Relaxed point defects in Zr7N8 (P-1)

Each is one defect in a periodic cell, named by the atoms that it adds and removes. Nearby atoms may have rearranged, and its site needn't be the most stable one. Unless it was free, the lattice is the bulk crystal's, which may come from another functional.

Br in place of one N atom (BrN39Zr35), relaxed in r2SCAN:
75
Lattice="4.6391 -5.8349 6.1711 7.4571 0.3177 -6.1756 0.8671 4.8729 12.3487" pbc="T T T"
N 4.545 0.77 -1.888
N 7.517 -0.667 -1.047
Zr 8.287 1.419 -0.82
Zr 5.583 -0.029 0.041
N 7.429 -3.453 0.398
N 6.515 2.063 0.399
Zr 8.482 -1.428 0.842
Zr 2.887 -1.402 0.853
N 10.169 -4.858 1.059
N 9.244 0.648 1.089
N 3.671 0.673 1.078
Zr 5.608 -2.829 1.617
N 6.602 -0.853 1.909
N 0.996 -0.831 1.901
Zr 8.295 -4.347 2.295
Zr 1.862 1.141 2.32
Zr 7.404 1.169 2.337
N 9.241 -2.385 2.685
N 3.686 -2.293 2.707
N 8.317 3.225 2.69
N 6.527 -3.544 3.481
N 5.609 1.97 3.473
Zr 1.89 -1.503 3.864
Zr 7.445 -1.517 3.872
N 2.702 0.507 4.308
N 8.217 0.534 4.339
Zr 10.131 -3.264 4.547
Br 10.863 -0.743 4.464
Zr 4.608 -3.003 4.579
Zr 3.702 2.502 4.599
N 5.611 -0.997 5.099
Zr 7.294 -4.436 5.348
Zr 6.349 1.096 5.335
N 2.788 -2.388 5.788
N 8.38 -2.4 5.757
N 7.398 3.147 5.78
Zr 4.636 -5.823 6.173
Zr 3.701 -0.334 6.193
Zr 9.079 -0.261 6.362
N 5.543 -3.801 6.576
N 4.61 1.727 6.591
N 10.164 1.749 6.59
Zr 6.544 -1.798 6.955
Zr 5.631 3.773 7.001
N 7.314 0.362 7.278
Zr 9.294 -3.183 7.744
Zr 3.733 -3.192 7.771
Zr 2.782 2.326 7.768
Zr 8.341 2.412 7.788
N 4.733 -1.18 8.034
N 10.287 -1.167 8.013
Zr 5.533 0.855 8.506
Zr 11.087 0.866 8.495
N 7.445 -2.641 8.836
N 6.425 2.911 8.881
N 4.676 -3.841 9.667
N 3.715 1.695 9.674
N 9.283 1.67 9.659
Zr 5.829 -1.875 9.914
Zr 11.125 -1.815 10.035
Zr 4.606 3.698 10.005
N 6.381 0.212 10.477
N 11.95 0.199 10.468
Zr 1.788 2.228 10.784
Zr 7.401 2.241 10.756
N 9.303 -1.312 11.272
N 2.763 4.201 11.291
Zr 10.069 0.764 11.521
Zr 4.618 1.028 11.595
N 6.489 -2.706 11.956
N 5.569 2.872 11.97
Zr 7.386 -0.648 12.335
Zr 4.759 -2.091 13.265
N 5.447 0.008 13.394
N 8.386 -1.499 14.215
